Relaxed structures from a DFT study of the hcp Ru(0001) / 7.1 Cl atoms per nm² / fcc Rh(111) junction

They can include metastable forms and reference structures, such as a clean host or a free molecule. Learned potentials proposed many of the starting structures, and made any amorphous part.

One of the parted halves (Cl2Rh3Ru45), relaxed in r2SCAN with the first 18 atoms held:
50
Lattice="8.0875 0 0 -4.0438 7.004 0 0 0 35" pbc="T T F"
Ru 0 1.556 6.5
Ru 2.696 1.556 6.5
Ru 5.392 1.556 6.5
Ru -1.348 3.891 6.5
Ru 1.348 3.891 6.5
Ru 4.044 3.891 6.5
Ru -2.696 6.226 6.5
Ru 0 6.226 6.5
Ru 2.696 6.226 6.5
Ru 0 0 8.635
Ru 2.696 0 8.635
Ru 5.392 0 8.635
Ru -1.348 2.335 8.635
Ru 1.348 2.335 8.635
Ru 4.044 2.335 8.635
Ru -2.696 4.669 8.635
Ru 0 4.669 8.635
Ru 2.696 4.669 8.635
Ru 0.001 1.556 10.761
Ru 2.697 1.56 10.764
Ru 5.396 1.556 10.763
Ru -1.346 3.887 10.753
Ru 1.349 3.889 10.755
Ru 4.047 3.891 10.787
Ru -2.699 6.227 10.782
Ru -0.001 6.224 10.758
Ru 2.698 6.227 10.785
Ru 2.695 0.002 12.906
Ru 8.084 0.004 12.916
Ru -1.339 2.337 12.927
Ru 1.344 2.338 12.93
Ru 4.052 2.342 12.925
Ru -2.688 4.668 12.92
Ru -0.001 4.664 12.922
Ru 2.69 4.669 12.915
Ru 1.345 7 12.917
Ru 0.009 1.552 15.025
Ru 2.66 1.6 14.987
Ru 5.458 1.579 14.994
Ru -1.343 3.888 14.977
Ru 1.346 3.899 14.983
Ru 4.051 3.977 15.019
Ru -2.708 6.199 14.996
Ru -0.026 6.159 15.012
Ru 2.701 6.186 15.013
Rh 4.096 2.415 16.914
Rh 5.32 0.002 16.976
Rh 2.67 0.131 17.027
Cl 0.429 1.017 17.41
Cl 4.172 0.947 18.91

One of the parted halves (Cl2Rh45), relaxed in r2SCAN with the first 18 atoms held:
47
Lattice="8.0875 0 0 -4.0438 7.004 0 0 0 35" pbc="T T F"
Rh -0.005 1.561 26.114
Rh 2.691 1.561 26.114
Rh 5.387 1.561 26.114
Rh -1.353 3.896 26.114
Rh 1.343 3.896 26.114
Rh 4.039 3.896 26.114
Rh -2.7 6.231 26.114
Rh -0.005 6.231 26.114
Rh 2.691 6.231 26.114
Rh 1.343 0.783 28.304
Rh 4.039 0.783 28.304
Rh 6.735 0.783 28.304
Rh -0.005 3.118 28.304
Rh 2.691 3.118 28.304
Rh 5.387 3.118 28.304
Rh -1.353 5.452 28.304
Rh 1.343 5.452 28.304
Rh 4.039 5.452 28.304
Cl 6.735 2.332 17.731
Cl 2.692 4.669 17.727
Rh 0.037 1.536 19.574
Rh 2.691 1.529 19.614
Rh 5.345 1.536 19.575
Rh -1.353 3.938 19.576
Rh 1.329 3.884 19.59
Rh 4.053 3.884 19.59
Rh -2.677 6.241 19.615
Rh -0.028 6.24 19.615
Rh 2.691 6.244 19.59
Rh 1.33 0.787 21.731
Rh 4.052 0.787 21.731
Rh 6.735 0.769 21.735
Rh 0.006 3.12 21.736
Rh 5.375 3.121 21.736
Rh -1.353 5.435 21.731
Rh 2.691 3.117 21.763
Rh 1.344 5.449 21.764
Rh 4.038 5.449 21.764
Rh -0.002 0.01 23.93
Rh 5.384 0.01 23.93
Rh 1.341 2.333 23.931
Rh 4.041 2.333 23.931
Rh -2.694 4.674 23.93
Rh -0.012 4.673 23.93
Rh 2.691 4.672 23.943
Rh 2.691 0.003 23.966
Rh 6.735 2.337 23.963
